Relaxed structures: F-43m BP(111)B on Cmcm BaPdS2(110)

8 cells of BP(111)B on 2 of BaPdS2(110), with [10-1] along [1-10]; the film is strained by +1.1% and −1.3% in the plane and +0.1% along its normal. The learned potential PET-MAD placed the film on the substrate, for up to three pairs of terminations. DFT then relaxed up to 6 Å on each side of the interface, with the rest of the substrate held and the rest of the film rigid, and the same atoms of each slab alone.

The interface (72 B, 16 Ba, 72 P, 16 Pd and 32 S atoms), relaxed in r2SCAN+rVV10:
208
Lattice="0 6.3187 0 -11.2096 0 0 0 0 60.48" pbc="T T F"
S -7.006 4.353 7.714
S -1.401 4.353 7.714
Ba -7.003 1.13 7.924
Ba -1.399 1.13 7.924
S -9.805 6.271 8.745
S -4.2 6.271 8.745
Pd -11.199 4.503 9.59
Pd -8.411 4.508 9.594
Pd -5.594 4.503 9.59
Pd -2.806 4.508 9.594
S -7.004 2.796 10.462
S -1.399 2.796 10.462
S -9.807 4.587 11.542
S -4.202 4.587 11.542
Ba -9.806 1.384 11.646
Ba -4.201 1.384 11.646
S -7.006 0.945 13.44
S -1.401 0.945 13.44
Ba -7.006 4.122 13.35
Ba -1.401 4.122 13.35
S -9.808 2.681 14.543
S -4.204 2.681 14.543
Pd -8.407 0.95 15.35
Pd -5.605 0.95 15.35
Pd -2.802 0.95 15.35
Pd 0 0.95 15.35
S -7.006 5.538 16.156
S -1.401 5.538 16.156
S -9.808 0.955 17.259
S -4.204 0.955 17.259
Ba -9.808 4.097 17.349
Ba -4.204 4.097 17.349
Ba -7.006 0.487 19.07
Ba -1.401 0.487 19.07
S -7.006 3.629 19.16
S -1.401 3.629 19.16
S -9.808 5.365 20.263
S -4.204 5.365 20.263
Pd -8.407 3.634 21.07
Pd -5.605 3.634 21.07
Pd -2.802 3.634 21.07
Pd 0 3.634 21.07
S -7.006 1.904 21.876
S -1.401 1.904 21.876
S -9.808 3.639 22.979
S -4.204 3.639 22.979
Ba -9.808 0.463 23.069
Ba -4.204 0.463 23.069
S -7.016 0.014 24.829
Ba -1.423 3.109 24.773
Ba -7.013 3.203 24.773
S -1.298 6.212 25.002
S -4.204 1.778 25.907
S -9.824 1.926 25.958
Pd -5.548 6.262 26.663
Pd -8.356 0.213 26.789
Pd -2.822 0.092 26.869
Pd -0.076 0.311 27.008
S -7.013 4.7 27.582
S -1.547 5 28.352
S -9.658 0.666 28.661
Ba -4.425 3.12 28.682
Ba -9.694 3.752 28.687
S -4.207 0.037 28.828
B -2.741 5.609 29.608
B -9.428 0.545 30.527
P -2.799 2.207 31.453
P -5.661 3.793 31.494
P -0.037 3.77 31.466
P -2.776 5.389 31.539
P -11.136 0.619 31.642
P -5.588 0.619 31.589
P -8.472 2.117 31.588
P -8.477 5.417 31.605
B -3.738 0.654 32.194
B -6.557 2.186 32.154
B -0.946 2.217 32.169
B -9.428 3.768 32.178
B -3.77 3.77 32.168
B -0.909 5.34 32.186
B -6.564 5.385 32.156
B -9.369 0.618 32.491
P -3.751 3.791 34.146
P -3.747 0.621 34.171
P -6.56 2.192 34.163
P -0.952 2.196 34.157
P -9.361 3.773 34.165
P -6.562 5.366 34.166
P -0.949 5.36 34.17
P -9.356 0.62 34.345
B -1.891 0.621 34.831
B -4.695 2.206 34.809
B -7.501 3.779 34.817
B -1.897 3.778 34.821
B -4.698 5.363 34.82
B -7.48 0.621 34.861
B -10.315 2.215 34.861
B -10.31 5.34 34.859
P -7.5 0.62 36.799
P -1.895 0.62 36.799
P -10.303 2.2 36.799
P -4.698 2.2 36.799
P -7.5 3.78 36.799
P -1.895 3.78 36.799
P -10.303 5.359 36.799
P -4.698 5.359 36.799
B -5.639 0.621 37.455
B -0.035 0.621 37.455
B -8.442 2.2 37.455
B -2.837 2.2 37.455
B -5.639 3.78 37.455
B -0.035 3.78 37.455
B -8.442 5.36 37.455
B -2.837 5.36 37.455
P -5.632 0.62 39.416
P -0.027 0.62 39.416
P -8.434 2.2 39.416
P -2.83 2.2 39.416
P -5.632 3.78 39.416
P -0.027 3.78 39.416
P -8.434 5.359 39.416
P -2.83 5.359 39.416
B -9.376 0.621 40.072
B -3.771 0.621 40.072
B -6.574 2.2 40.072
B -0.969 2.2 40.072
B -9.376 3.78 40.072
B -3.771 3.78 40.072
B -6.574 5.36 40.072
B -0.969 5.36 40.072
P -9.368 0.62 42.033
P -3.764 0.62 42.033
P -6.566 2.2 42.033
P -0.961 2.2 42.033
P -9.368 3.78 42.033
P -3.764 3.78 42.033
P -6.566 5.359 42.033
P -0.961 5.359 42.033
B -7.508 0.621 42.689
B -1.903 0.621 42.689
B -10.31 2.2 42.689
B -4.705 2.2 42.689
B -7.508 3.78 42.689
B -1.903 3.78 42.689
B -10.31 5.36 42.689
B -4.705 5.36 42.689
P -7.5 0.62 44.65
P -1.895 0.62 44.65
P -10.303 2.2 44.65
P -4.698 2.2 44.65
P -7.5 3.78 44.65
P -1.895 3.78 44.65
P -10.303 5.359 44.65
P -4.698 5.359 44.65
B -5.639 0.621 45.306
B -0.035 0.621 45.306
B -8.442 2.2 45.306
B -2.837 2.2 45.306
B -5.639 3.78 45.306
B -0.035 3.78 45.306
B -8.442 5.36 45.306
B -2.837 5.36 45.306
P -5.632 0.62 47.267
P -0.027 0.62 47.267
P -8.434 2.2 47.267
P -2.83 2.2 47.267
P -5.632 3.78 47.267
P -0.027 3.78 47.267
P -8.434 5.359 47.267
P -2.83 5.359 47.267
B -9.376 0.621 47.922
B -3.771 0.621 47.922
B -6.574 2.2 47.922
B -0.969 2.2 47.922
B -9.376 3.78 47.922
B -3.771 3.78 47.922
B -6.574 5.36 47.922
B -0.969 5.36 47.922
P -9.378 0.622 49.895
P -3.776 0.624 49.876
P -6.572 2.196 49.88
P -0.966 2.209 49.881
P -9.381 3.783 49.876
P -3.773 3.781 49.895
P -6.571 5.368 49.881
P -0.967 5.356 49.88
B -7.511 0.622 50.541
B -1.911 0.624 50.486
B -10.323 2.212 50.539
B -4.72 2.193 50.539
B -7.516 3.784 50.486
B -1.907 3.782 50.541
B -10.325 5.353 50.539
B -4.718 5.372 50.539
P -1.914 0.627 52.528
P -7.519 3.786 52.528
P -7.453 0.627 52.591
P -4.748 2.126 52.576
P -10.35 2.284 52.577
P -1.848 3.786 52.591
P -10.353 5.285 52.576
P -4.745 5.443 52.577
B -0.002 0.626 52.765
B -8.489 2.161 52.76
B -2.885 2.251 52.759
B -5.607 3.785 52.765
B -2.884 5.32 52.76
B -8.49 5.41 52.759

The strained slab of F-43m BP(111)B alone (72 B and 72 P atoms), relaxed in r2SCAN+rVV10:
144
Lattice="0 6.3187 0 -11.2096 0 0 0 0 35.84" pbc="T T F"
B -9.365 0.623 6.926
B -3.76 0.622 6.926
P -5.674 3.782 7.473
P -0.069 3.783 7.473
P -11.137 0.624 7.738
P -5.532 0.622 7.737
P -8.457 2.146 7.716
P -2.852 2.145 7.715
P -8.457 5.419 7.716
P -2.853 5.418 7.716
B -6.526 2.213 8.286
B -0.922 2.214 8.286
B -9.463 3.783 8.267
B -3.858 3.782 8.267
B -6.526 5.351 8.287
B -0.922 5.352 8.286
B -9.358 0.623 8.654
B -3.754 0.622 8.654
P -6.572 2.198 10.298
P -0.968 2.198 10.298
P -9.378 3.782 10.286
P -3.772 3.782 10.286
P -6.572 5.366 10.298
P -0.968 5.367 10.297
P -9.37 0.623 10.492
P -3.764 0.622 10.491
B -7.489 0.623 11.014
B -1.884 0.623 11.014
B -10.329 2.224 11.002
B -4.724 2.224 11.002
B -7.518 3.782 10.963
B -1.912 3.783 10.963
B -10.33 5.34 11.002
B -4.724 5.34 11.002
P -7.517 0.623 12.96
P -1.912 0.623 12.96
P -10.32 2.202 12.96
P -4.715 2.202 12.96
P -7.517 3.782 12.96
P -1.912 3.782 12.96
P -10.32 5.362 12.96
P -4.715 5.362 12.96
B -5.656 0.623 13.615
B -0.052 0.623 13.615
B -8.459 2.203 13.615
B -2.854 2.203 13.615
B -5.656 3.782 13.615
B -0.052 3.782 13.615
B -8.459 5.362 13.615
B -2.854 5.362 13.615
P -5.649 0.623 15.577
P -0.044 0.623 15.577
P -8.451 2.202 15.577
P -2.847 2.202 15.577
P -5.649 3.782 15.577
P -0.044 3.782 15.577
P -8.451 5.362 15.577
P -2.847 5.362 15.577
B -9.393 0.623 16.232
B -3.788 0.623 16.232
B -6.59 2.203 16.232
B -0.986 2.203 16.232
B -9.393 3.782 16.232
B -3.788 3.782 16.232
B -6.59 5.362 16.232
B -0.986 5.362 16.232
P -9.386 0.623 18.194
P -3.781 0.623 18.194
P -6.583 2.202 18.194
P -0.978 2.202 18.194
P -9.386 3.782 18.194
P -3.781 3.782 18.194
P -6.583 5.362 18.194
P -0.978 5.362 18.194
B -7.525 0.623 18.849
B -1.92 0.623 18.849
B -10.327 2.203 18.849
B -4.722 2.203 18.849
B -7.525 3.782 18.849
B -1.92 3.782 18.849
B -10.327 5.362 18.849
B -4.722 5.362 18.849
P -7.517 0.623 20.811
P -1.912 0.623 20.811
P -10.32 2.202 20.811
P -4.715 2.202 20.811
P -7.517 3.782 20.811
P -1.912 3.782 20.811
P -10.32 5.362 20.811
P -4.715 5.362 20.811
B -5.656 0.623 21.466
B -0.052 0.623 21.466
B -8.459 2.203 21.466
B -2.854 2.203 21.466
B -5.656 3.782 21.466
B -0.052 3.782 21.466
B -8.459 5.362 21.466
B -2.854 5.362 21.466
P -5.649 0.623 23.428
P -0.044 0.623 23.428
P -8.451 2.202 23.428
P -2.847 2.202 23.428
P -5.649 3.782 23.428
P -0.044 3.782 23.428
P -8.451 5.362 23.428
P -2.847 5.362 23.428
B -9.393 0.623 24.083
B -3.788 0.623 24.083
B -6.59 2.203 24.083
B -0.986 2.203 24.083
B -9.393 3.782 24.083
B -3.788 3.782 24.083
B -6.59 5.362 24.083
B -0.986 5.362 24.083
P -3.793 0.626 26.037
P -6.589 2.199 26.041
P -0.983 2.211 26.041
P -9.398 3.785 26.037
P -6.587 5.37 26.041
P -0.984 5.358 26.041
P -9.395 0.624 26.056
P -3.79 3.783 26.056
B -1.928 0.626 26.647
B -7.533 3.786 26.647
B -7.528 0.625 26.702
B -10.34 2.215 26.7
B -4.737 2.196 26.7
B -1.923 3.784 26.702
B -10.342 5.355 26.7
B -4.735 5.374 26.7
P -1.931 0.629 28.689
P -4.765 2.128 28.737
P -10.367 2.286 28.737
P -7.536 3.788 28.689
P -10.37 5.288 28.737
P -4.762 5.445 28.737
P -7.47 0.629 28.751
P -1.865 3.789 28.751
B -0.019 0.628 28.926
B -8.506 2.163 28.921
B -2.902 2.253 28.919
B -5.624 3.788 28.926
B -2.901 5.323 28.921
B -8.507 5.412 28.919

The strained slab of F-43m BP(111)B alone (72 B and 72 P atoms), relaxed in r2SCAN+rVV10:
144
Lattice="0 6.3187 0 -11.2096 0 0 0 0 38.4" pbc="T T F"
P -0.414 0.093 7.688
P -3.114 1.605 7.691
P -0.415 3.118 7.688
P -6.019 3.252 7.688
P -8.719 4.764 7.691
P -6.019 6.277 7.688
B -4.357 0.412 8.493
B -6.457 1.605 8.496
B -1.327 1.605 8.529
B -4.357 2.798 8.494
B -9.962 3.571 8.493
B -6.932 4.764 8.528
B -0.852 4.765 8.496
B -9.962 5.958 8.493
P -9.727 0.04 10.391
P -4.123 0.014 10.391
P -6.942 1.607 10.389
P -1.327 1.607 10.428
P -9.727 3.173 10.391
P -4.122 3.198 10.391
P -6.931 4.766 10.427
P -1.337 4.766 10.389
B -5.07 1.606 11.047
B -10.674 4.766 11.047
B -7.872 0.026 11.051
B -2.268 0.027 11.051
B -10.679 1.606 11.054
B -7.873 3.187 11.051
B -2.268 3.186 11.052
B -5.074 4.765 11.054
P -7.874 0.027 13.014
P -2.269 0.027 13.014
P -10.676 1.607 13.014
P -5.072 1.607 13.014
P -7.874 3.187 13.014
P -2.269 3.187 13.014
P -10.676 4.766 13.014
P -5.072 4.766 13.014
B -6.013 0.028 13.67
B -0.408 0.028 13.67
B -8.815 1.607 13.67
B -3.211 1.607 13.67
B -6.013 3.187 13.67
B -0.408 3.187 13.67
B -8.815 4.767 13.67
B -3.211 4.767 13.67
P -6.006 0.027 15.631
P -0.401 0.027 15.631
P -8.808 1.607 15.631
P -3.203 1.607 15.631
P -6.006 3.187 15.631
P -0.401 3.187 15.631
P -8.808 4.766 15.631
P -3.203 4.766 15.631
B -9.749 0.028 16.287
B -4.145 0.028 16.287
B -6.947 1.607 16.287
B -1.342 1.607 16.287
B -9.749 3.187 16.287
B -4.145 3.187 16.287
B -6.947 4.767 16.287
B -1.342 4.767 16.287
P -9.742 0.027 18.248
P -4.137 0.027 18.248
P -6.94 1.607 18.248
P -1.335 1.607 18.248
P -9.742 3.187 18.248
P -4.137 3.187 18.248
P -6.94 4.766 18.248
P -1.335 4.766 18.248
B -7.881 0.028 18.904
B -2.276 0.028 18.904
B -10.684 1.607 18.904
B -5.079 1.607 18.904
B -7.881 3.187 18.904
B -2.276 3.187 18.904
B -10.684 4.767 18.904
B -5.079 4.767 18.904
P -7.874 0.027 20.865
P -2.269 0.027 20.865
P -10.676 1.607 20.865
P -5.072 1.607 20.865
P -7.874 3.187 20.865
P -2.269 3.187 20.865
P -10.676 4.766 20.865
P -5.072 4.766 20.865
B -6.013 0.028 21.521
B -0.408 0.028 21.521
B -8.815 1.607 21.521
B -3.211 1.607 21.521
B -6.013 3.187 21.521
B -0.408 3.187 21.521
B -8.815 4.767 21.521
B -3.211 4.767 21.521
P -6.006 0.027 23.482
P -0.401 0.027 23.482
P -8.808 1.607 23.482
P -3.203 1.607 23.482
P -6.006 3.187 23.482
P -0.401 3.187 23.482
P -8.808 4.766 23.482
P -3.203 4.766 23.482
B -9.749 0.028 24.138
B -4.145 0.028 24.138
B -6.947 1.607 24.138
B -1.342 1.607 24.138
B -9.749 3.187 24.138
B -4.145 3.187 24.138
B -6.947 4.767 24.138
B -1.342 4.767 24.138
P -9.752 0.031 26.14
P -4.175 0.024 26.094
P -6.935 1.588 26.089
P -1.328 1.63 26.087
P -9.779 3.183 26.094
P -4.148 3.191 26.14
P -1.33 4.747 26.089
P -6.933 4.79 26.087
B -2.295 0.029 26.524
B -7.9 3.188 26.524
B -7.897 0.027 26.8
B -10.695 1.601 26.806
B -5.087 1.613 26.809
B -2.292 3.187 26.8
B -10.692 4.772 26.809
B -5.09 4.76 26.806
P -2.288 0.043 28.377
P -7.892 3.203 28.377
P -7.909 0.042 28.91
P -10.688 1.602 28.906
P -5.088 1.633 28.909
P -2.304 3.201 28.91
P -10.693 4.792 28.909
P -5.083 4.761 28.906
B -6.037 0.033 29.125
B -0.432 3.192 29.125
B -0.628 0.042 29.368
B -3.143 1.465 29.377
B -8.736 1.784 29.383
B -6.233 3.201 29.368
B -8.747 4.625 29.377
B -3.131 4.943 29.383
P -2.3 0.044 30.747
P -7.905 3.203 30.747
